Relaxed point defects in MnSiO3 (P-1)

Each is one defect in a periodic cell, named by the atoms that it adds and removes. Nearby atoms may have rearranged, and its site needn't be the most stable one. Unless it was free, the lattice is the bulk crystal's, which may come from another functional.

One Mn vacancy (Mn19O60Si20, net moment 15 μB), relaxed in r2SCAN+U:
99
Lattice="-6.1239 -7.6156 -0.0213 -7.2876 7.6233 -0.0068 -14.0739 18.4944 -11.4095" pbc="T T T"
O -16.932 16.596 -11.297
O -21.629 24.585 -11.267
Mn -19.127 16.065 -11.033
O -20.986 17.098 -10.974
Mn -19.686 23.959 -11.009
O -21.762 14.604 -10.472
Si -22.223 16.153 -10.484
Si -15.536 16.294 -10.434
O -15.271 14.72 -10.243
Si -17.092 12.036 -10.087
O -16.024 19.657 -10.079
O -22.752 19.605 -9.99
Si -17.651 19.787 -10.02
O -17.891 10.683 -9.881
O -18.581 18.53 -9.703
Mn -20.749 18.908 -9.738
O -19.009 15.431 -9.098
O -12.27 15.543 -9.112
O -17.429 13.246 -8.997
O -22.699 16.558 -8.973
O -17.87 21.025 -8.952
O -15.839 16.886 -8.935
O -13.123 13.06 -8.367
Mn -15.186 13.716 -8.361
Si -11.936 14.166 -8.357
Mn -21.798 13.615 -8.338
Si -18.617 14.096 -8.276
Mn -18.168 9.757 -8.087
Mn -18.606 17.249 -7.975
O -19.823 13.076 -7.88
O -13.39 10.116 -7.775
Si -14.639 9.099 -7.519
Si -15.197 16.818 -7.428
O -20.074 10.242 -7.325
O -14.293 7.626 -6.978
O -14.85 15.306 -7.014
O -17.544 7.011 -6.917
O -17.966 14.743 -6.926
O -17.729 11.383 -6.815
O -11.096 11.316 -6.659
O -15.686 9.835 -6.502
O -9.116 9.763 -6.475
O -15.24 12.49 -6.47
O -14.745 4.824 -6.337
Mn -13.092 11.843 -6.315
Mn -19.734 11.875 -6.29
Si -16.299 11.311 -6.105
Si -9.652 11.236 -5.979
Si -11.089 7.103 -5.347
Si -17.872 7.153 -5.342
O -12.136 5.86 -5.086
Mn -14.519 6.651 -5.097
Mn -7.713 6.667 -5.102
O -18.522 8.653 -5.14
O -11.828 8.541 -5.029
O -12.823 13.619 -4.925
O -12.552 3.269 -4.585
O -9.234 3.677 -4.479
O -9.736 7.104 -4.502
O -16.483 7.188 -4.54
O -13.213 10.762 -4.454
O -9.711 11.032 -4.334
Si -12.233 1.752 -4.08
Si -12.826 9.289 -3.964
O -7.396 8.433 -3.778
O -14.059 8.275 -3.659
Mn -9.443 8.854 -3.381
Mn -8.855 1.231 -3.324
Mn -5.601 4.739 -3.065
Mn -12.237 4.778 -3.054
O -14.28 5.325 -3.111
O -7.606 5.413 -3.124
Si -15.446 4.224 -2.973
Si -8.774 4.302 -3.042
O -11.381 1.876 -2.664
O -9.52 -2.585 -2.572
O -11.954 9.429 -2.556
O -10.089 5.096 -2.452
O -8.466 2.962 -2.203
O -15.154 2.958 -1.999
Mn -6.672 -0.454 -1.654
O -8.754 -0.1 -1.689
Mn -7.283 7.11 -1.663
O -11.329 -1.079 -1.607
O -11.97 6.52 -1.561
O -9.428 7.633 -1.648
Si -9.749 -1.333 -1.501
Si -10.374 6.36 -1.411
Si -11.893 2.236 -1.124
O -12.257 3.794 -1.118
O -5.594 3.812 -1.059
Si -5.153 2.281 -1.039
O -13.211 1.376 -0.725
O -6.355 1.343 -0.458
Mn -7.688 -5.47 -0.284
Mn -8.199 2.431 -0.275
O -10.624 1.853 -0.16
O -3.825 1.963 -0.105
O -9.441 -2.065 -0.043
